Relaxed structures from a DFT study of interstitial F in amorphous In-Ga-Zn oxide (In:Ga:Zn = 2:1:1)

They can include metastable forms and reference structures, such as a clean host or a free molecule. Learned potentials proposed many of the starting structures, and made any amorphous part.

A periodic cell (FGa18In36O99Zn18, charge -1), relaxed in r2SCAN:
172
Lattice="12.996 0 0 0 12.996 0 0 0 12.996" pbc="T T T"
O 3.415 1.183 0.028
O 3.019 6.337 0.119
O 5.297 8.489 0.105
Zn 4.226 11.675 0.193
O 10.483 2.231 0.328
O 11.028 12.495 0.294
In 10.532 6.519 0.396
In 7.364 8.636 0.468
O 8.426 12.583 0.506
O 5.569 12.865 0.947
In 12.1 3.593 0.952
Zn 8.879 3.662 1.119
In 4.862 6.736 1.102
Ga 9.803 0.7 1.247
O 9.063 7.728 1.176
Zn 5.996 3.916 1.343
Zn 2.556 4.499 1.293
O 1.089 10.41 1.284
O 0.631 5.086 1.438
Ga 2.575 9.093 1.479
O 8.208 1.911 1.576
O 10.434 4.768 1.704
O 1.137 0.416 1.771
O 1.224 7.813 1.921
O 7.103 10.181 1.917
O 3.686 10.727 1.932
Zn 7.112 12.078 1.938
In 4.203 1.247 1.966
O 11.587 7.332 2.132
O 6.525 7.48 2.313
O 4.241 5.248 2.429
O 2.758 2.931 2.462
O 7.468 4.465 2.526
O 3.827 8.137 2.513
O 10.892 10.068 2.508
In 12.823 9.325 2.622
In 5.371 9.509 2.745
In 2.007 11.825 2.755
O 5.499 2.583 2.854
O 12.195 2.67 2.862
O 10.214 0.337 3.019
In 9.843 8.281 2.967
In 0.186 6.299 3.187
In 1.093 1.92 3.286
Ga 7.221 6.118 3.318
In 7.459 2.135 3.515
Ga 10.157 4.836 3.528
O 6.913 0.01 3.63
Zn 10.719 11.586 3.573
O 3.097 0.516 3.749
Zn 4.141 3.728 3.684
Zn 3.563 6.604 3.777
O 9.025 6.289 3.903
Ga 11.039 1.683 3.989
O 0.749 10.819 3.988
O 9.617 3.15 4.089
O 1.888 5.754 4.27
O 11.749 5.237 4.355
O 12.978 8.093 4.512
O 5.732 10.103 4.712
O 12.756 0.838 4.77
O 6.269 6.41 4.899
O 9.695 8.75 4.934
Ga 6.623 11.774 4.999
O 1.712 2.634 5.296
O 3.591 7.7 5.384
O 11.229 11.263 5.411
Ga 2.771 1.14 5.544
O 7.208 2.716 5.538
O 4.307 4.248 5.481
O 8.311 11.455 5.576
O 10.386 1.336 5.763
Zn 8.907 6.919 5.841
In 11.567 9.05 5.847
In 0.227 11.799 5.807
In 2.252 4.581 5.945
In 5.515 8.304 5.87
In 1.618 7.952 5.984
Ga 11.86 5.479 6.179
Zn 9.806 12.538 6.211
O 2.125 12.566 6.198
O 5.488 12.653 6.17
In 9.279 3.097 6.344
In 6.206 4.852 6.332
Zn 12.344 1.876 6.384
Zn 8.805 9.853 6.424
O 10.799 6.911 6.593
O 7.588 8.325 6.575
O 8.403 5.03 6.724
O 0.56 6.02 6.66
O 0.458 9.582 6.748
In 5.917 1.653 6.771
O 11.385 3.83 6.846
O 3.799 1.483 7.102
F 3.071 10.121 7.16
In 3.86 12.067 7.399
O 10.45 9.545 7.622
O 5.614 3.549 7.925
O 2.428 4.555 7.991
O 6.297 6.301 7.982
O 5.224 8.692 7.955
O 2.174 7.671 8.088
O 12.777 11.913 8.056
O 9.506 12.256 8.065
O 12.592 1.883 8.236
O 9.589 2.519 8.343
Zn 10.526 7.723 8.325
Ga 7.03 8.011 8.334
O 7.079 1.252 8.436
In 1.265 10.282 8.578
In 3.578 2.999 8.701
Zn 8.445 5.38 8.682
Ga 11.33 3.206 8.785
In 1.034 6.032 8.759
Ga 3.697 8.315 8.88
O 8.783 7.287 9.033
In 10.991 11.161 8.999
O 2.368 12.173 8.966
O 5.08 11.668 9.113
In 0.824 0.551 9.21
In 8.927 0.763 9.365
Zn 5.446 5.463 9.384
O 12.625 4.53 9.533
O 12.113 7.236 9.469
O 7.529 9.342 9.504
Zn 5.804 0.333 9.601
Zn 6.726 2.903 9.621
O 10.015 4.778 9.763
O 2.875 9.607 9.94
O 2.034 2.217 10.01
O 4.941 1.956 10.06
O 7.175 4.757 10.157
O 12.954 10.058 10.236
O 4.164 4.518 10.343
Zn 3.499 11.467 10.401
Ga 11.391 5.777 10.521
O 4.212 7.318 10.493
O 11.061 2.596 10.618
O 10.331 9.738 10.557
In 6.62 10.767 10.57
O 10.282 12.624 10.599
Ga 8.801 8.405 10.683
Ga 11.822 8.594 10.828
O 1.477 5.936 10.868
O 7.183 12.721 10.892
O 8.202 2.164 10.962
Ga 9.486 3.484 11.076
In 0.893 3.686 11.054
O 0.233 12.991 11.148
Ga 3.259 5.732 11.385
O 10.389 7.292 11.4
O 4.871 10.565 11.637
O 7.594 7.358 11.692
Ga 4.139 8.813 11.688
In 11.515 0.975 11.824
In 4.129 2.71 11.798
Ga 7.348 5.561 11.837
O 8.156 9.954 11.991
In 1.042 10.245 12.093
O 2.502 11.774 12.136
In 9.657 11.357 12.184
O 12.028 5.351 12.271
O 2.589 3.957 12.356
O 8.916 4.679 12.427
O 12.783 8.453 12.391
In 7.094 1.008 12.638
O 0.194 2.398 12.576
O 2.57 8.878 12.629
In 1.483 0.619 12.72
O 5.874 2.626 12.892
O 5.914 5.338 12.943
In 0.893 6.768 12.987

A periodic cell (FGa18In36O99Zn18, charge -1), relaxed in HSE06:
172
Lattice="12.996 0 0 0 12.996 0 0 0 12.996" pbc="T T T"
O 3.379 1.193 0.015
In 0.884 6.745 0.001
O 3.016 6.348 0.098
O 5.332 8.436 0.092
Zn 4.211 11.636 0.179
O 10.487 2.228 0.344
O 10.996 12.499 0.274
In 10.541 6.535 0.41
In 7.383 8.625 0.477
O 8.408 12.608 0.505
O 5.533 12.861 0.926
In 12.099 3.597 0.955
In 4.866 6.712 1.107
Zn 8.888 3.667 1.159
O 9.082 7.743 1.202
Ga 9.797 0.705 1.251
Zn 6.006 3.897 1.348
Zn 2.548 4.485 1.298
O 1.106 10.389 1.278
O 0.632 5.09 1.448
Ga 2.584 9.076 1.467
O 8.21 1.915 1.606
O 10.446 4.779 1.709
O 1.142 0.4 1.772
In 4.187 1.248 1.938
O 1.228 7.809 1.918
O 7.063 10.173 1.886
O 3.687 10.705 1.93
Zn 7.076 12.069 1.912
O 11.603 7.328 2.135
O 6.521 7.463 2.318
O 2.756 2.908 2.448
O 4.206 5.245 2.424
O 7.457 4.47 2.536
O 3.839 8.123 2.489
O 10.936 10.057 2.521
In 12.856 9.327 2.634
In 5.368 9.485 2.744
In 2.025 11.813 2.74
O 5.485 2.559 2.855
O 12.217 2.669 2.853
O 10.25 0.344 3.01
In 9.886 8.282 2.976
In 0.195 6.31 3.195
In 1.097 1.906 3.28
Ga 7.228 6.118 3.335
In 7.426 2.082 3.517
Ga 10.177 4.852 3.534
Zn 10.79 11.6 3.554
O 6.904 12.97 3.621
O 3.115 0.487 3.724
Zn 4.14 3.72 3.681
Zn 3.564 6.607 3.788
O 9.033 6.293 3.906
Ga 11.043 1.706 3.983
O 0.748 10.851 3.974
O 9.655 3.173 4.1
O 1.875 5.796 4.311
O 11.764 5.259 4.359
O 12.99 8.112 4.518
O 5.748 10.088 4.693
O 12.76 0.869 4.791
O 6.292 6.426 4.925
O 9.731 8.753 4.929
Ga 6.617 11.761 5.002
O 1.799 2.637 5.228
O 3.592 7.76 5.354
O 11.256 11.275 5.408
Ga 2.802 1.125 5.518
O 7.244 2.633 5.523
O 4.306 4.336 5.457
O 8.298 11.457 5.595
O 10.371 1.342 5.751
Zn 8.905 6.91 5.845
In 0.242 11.818 5.796
In 2.253 4.571 5.936
In 5.513 8.32 5.863
In 11.588 9.067 5.851
In 1.624 7.928 5.991
Ga 11.854 5.481 6.186
Zn 9.804 12.534 6.203
O 2.131 12.573 6.191
O 5.49 12.636 6.181
In 9.266 3.105 6.331
Zn 12.267 1.855 6.418
In 6.175 4.896 6.379
Zn 8.82 9.842 6.396
O 10.789 6.906 6.597
O 7.59 8.329 6.572
O 8.368 5.015 6.734
O 0.547 6.01 6.675
In 5.944 1.629 6.776
O 0.477 9.566 6.761
O 11.368 3.838 6.853
O 3.821 1.48 7.078
F 3.081 10.142 7.169
In 3.854 12.084 7.41
O 10.468 9.558 7.611
O 5.624 3.512 7.881
O 5.224 8.689 7.934
O 2.395 4.503 7.969
O 6.304 6.309 8.03
O 2.226 7.579 8.05
O 12.764 11.921 8.058
O 9.528 12.288 8.067
O 12.573 1.884 8.259
O 9.583 2.539 8.33
Zn 10.539 7.736 8.324
Ga 7.035 8.028 8.324
O 7.086 1.246 8.448
In 1.232 10.325 8.577
In 3.607 3.014 8.683
Zn 8.428 5.401 8.697
Ga 11.315 3.218 8.795
In 1.039 5.999 8.753
Ga 3.681 8.338 8.844
O 8.791 7.311 9.034
In 10.976 11.169 8.995
O 2.35 12.194 8.959
O 5.058 11.689 9.129
In 0.825 0.574 9.216
In 8.943 0.796 9.35
Zn 5.444 5.643 9.534
O 12.109 7.234 9.483
O 7.493 9.328 9.536
Zn 5.82 0.341 9.614
Zn 6.701 2.936 9.601
O 12.61 4.523 9.552
O 10.003 4.791 9.789
O 2.815 9.598 9.889
O 2.047 2.233 9.988
O 4.937 1.966 10.052
O 7.156 4.781 10.182
O 4.166 4.524 10.327
O 12.953 10.073 10.256
Zn 3.474 11.434 10.388
Ga 11.388 5.784 10.538
O 4.23 7.316 10.454
O 10.33 9.736 10.538
O 11.021 2.586 10.618
In 6.603 10.765 10.582
O 10.258 12.635 10.596
Ga 8.803 8.408 10.688
Ga 11.824 8.6 10.83
O 1.467 5.898 10.854
O 7.153 12.703 10.926
O 8.179 2.166 10.951
In 0.899 3.664 11.039
O 0.222 0.054 11.145
Ga 9.462 3.485 11.078
Ga 3.226 5.675 11.398
O 10.396 7.308 11.421
O 4.854 10.516 11.617
O 7.624 7.347 11.716
Ga 4.176 8.758 11.697
In 11.495 0.985 11.825
In 4.118 2.69 11.783
Ga 7.365 5.556 11.87
O 8.162 9.956 11.996
In 1.068 10.206 12.085
O 2.482 11.768 12.124
In 9.621 11.386 12.168
O 2.6 3.953 12.348
O 12.021 5.373 12.291
O 8.907 4.653 12.446
O 12.82 8.43 12.369
In 7.079 1.01 12.631
O 0.187 2.42 12.574
O 2.608 8.882 12.619
In 1.461 0.61 12.727
O 5.842 2.598 12.906
O 5.92 5.325 12.954

A periodic cell (Ga18In36O99Zn18), relaxed in r2SCAN:
171
Lattice="12.996 0 0 0 12.996 0 0 0 12.996" pbc="T T T"
O 3.334 0.923 0.071
O 5.616 2.499 0.112
O 5.345 8.44 0.141
Zn 4.186 11.676 0.146
O 10.409 2.303 0.155
O 3.022 6.196 0.152
O 11.018 12.541 0.286
In 10.497 6.465 0.406
In 7.387 8.627 0.509
O 8.422 12.628 0.497
O 5.612 12.801 0.88
In 12.094 3.552 0.967
In 4.869 6.683 1.12
Ga 9.783 0.77 1.206
Zn 8.755 3.787 1.215
O 9.073 7.709 1.196
O 1.156 10.329 1.192
Zn 2.547 4.443 1.343
Zn 5.872 3.928 1.432
Ga 2.609 9.01 1.427
O 0.632 5.03 1.452
O 8.209 1.964 1.563
O 10.438 4.727 1.733
O 1.025 0.285 1.809
In 4.323 1.216 1.922
O 1.218 7.756 1.862
O 3.734 10.65 1.86
Zn 7.121 12.022 1.896
O 7.132 10.135 1.97
O 11.59 7.314 2.108
O 6.526 7.448 2.318
O 2.79 2.845 2.406
O 4.282 5.155 2.439
O 3.829 8.053 2.501
In 12.846 9.312 2.541
O 10.917 10.076 2.477
O 7.406 4.469 2.566
In 2.089 11.745 2.701
In 5.372 9.442 2.765
O 12.241 2.615 2.867
O 10.228 0.384 2.979
O 5.494 2.53 2.999
In 9.869 8.298 2.963
In 0.186 6.292 3.172
In 1.148 1.811 3.279
Ga 7.232 6.127 3.358
In 7.477 2.086 3.532
Zn 10.761 11.622 3.516
Ga 10.188 4.839 3.556
O 6.907 12.986 3.567
O 3.162 0.421 3.666
Zn 4.083 3.627 3.748
O 9.046 6.28 3.912
Zn 3.675 6.48 3.874
O 0.788 10.756 3.901
Ga 11.042 1.712 3.987
O 9.635 3.16 4.11
O 1.86 5.84 4.348
O 11.781 5.216 4.373
O 12.949 8.094 4.491
O 5.736 10.135 4.699
O 12.838 0.762 4.808
O 9.678 8.767 4.926
O 6.361 6.523 4.956
Ga 6.649 11.786 4.955
O 1.938 2.527 5.176
O 3.607 7.768 5.318
O 4.237 4.561 5.395
O 11.283 11.264 5.361
Ga 2.931 0.973 5.52
O 7.291 2.621 5.548
O 8.359 11.507 5.506
In 0.336 11.746 5.704
O 10.434 1.345 5.759
Zn 8.866 6.964 5.814
In 11.589 9.084 5.806
In 2.169 4.497 5.929
In 1.613 7.816 5.913
In 5.448 8.419 5.97
O 2.367 12.299 6.073
Ga 11.811 5.507 6.197
Zn 9.852 12.537 6.201
O 5.539 12.631 6.185
In 9.238 3.127 6.362
In 6.078 5.055 6.42
Zn 8.849 9.923 6.375
Zn 12.289 1.581 6.471
O 10.76 6.961 6.561
O 7.554 8.475 6.598
O 0.51 5.992 6.691
O 0.595 9.617 6.682
In 5.934 1.663 6.77
O 8.268 5.116 6.837
O 11.216 3.945 6.927
O 3.844 1.559 7.057
In 4.032 11.681 7.337
O 4.384 9.554 7.503
O 10.498 9.58 7.607
O 5.62 3.629 7.868
O 5.84 6.824 7.867
O 2.316 4.451 7.964
O 2.215 7.563 8.013
O 12.736 12.024 7.97
O 9.484 12.289 8.057
O 12.661 1.966 8.228
O 9.57 2.503 8.343
Zn 10.584 7.753 8.302
Ga 7.261 7.955 8.322
O 7.052 1.361 8.478
In 1.056 10.396 8.564
In 3.649 3.084 8.683
Ga 11.295 3.225 8.77
Zn 8.579 5.279 8.762
In 1.052 5.994 8.776
Ga 3.552 8.514 8.805
O 2.406 12.134 8.796
O 8.84 7.253 9.045
In 10.954 11.198 9.02
In 0.926 0.592 9.145
O 5.101 11.719 9.19
In 8.868 0.791 9.387
O 12.604 4.529 9.541
Zn 5.358 5.966 9.543
O 12.1 7.224 9.476
O 7.401 9.279 9.542
Zn 5.785 0.408 9.6
Zn 6.708 3.078 9.604
O 10.003 4.704 9.92
O 2.543 9.669 9.885
O 2.125 2.2 10.037
O 4.989 2.061 10.086
O 7.054 4.985 10.062
O 4.172 4.661 10.248
O 4.46 7.683 10.222
O 12.747 10.132 10.191
Zn 3.44 11.451 10.341
Ga 11.388 5.768 10.544
O 11.127 2.545 10.579
O 10.224 9.716 10.56
In 6.605 10.815 10.588
O 10.228 12.615 10.597
Ga 8.765 8.423 10.731
Ga 11.744 8.593 10.819
O 1.463 5.85 10.908
O 7.196 12.775 10.879
O 0.257 0.008 11.039
O 8.151 2.268 11.024
In 0.786 3.556 11.025
Ga 9.616 3.371 11.336
O 10.383 7.279 11.423
Ga 3.156 5.39 11.522
O 4.829 10.55 11.601
O 7.597 7.365 11.725
Ga 4.278 8.772 11.71
In 11.533 0.915 11.762
In 3.977 2.428 11.807
Ga 7.346 5.564 11.828
In 1.138 10.072 11.946
O 8.095 9.99 12.011
O 2.444 11.688 12.05
In 9.616 11.377 12.205
O 12.011 5.304 12.293
O 12.84 8.405 12.285
O 2.539 3.783 12.36
O 8.896 4.72 12.485
In 7.069 1.068 12.647
O 0.171 2.308 12.611
O 2.659 8.732 12.569
In 1.366 0.438 12.776
O 5.923 5.289 12.936
In 0.873 6.698 12.969
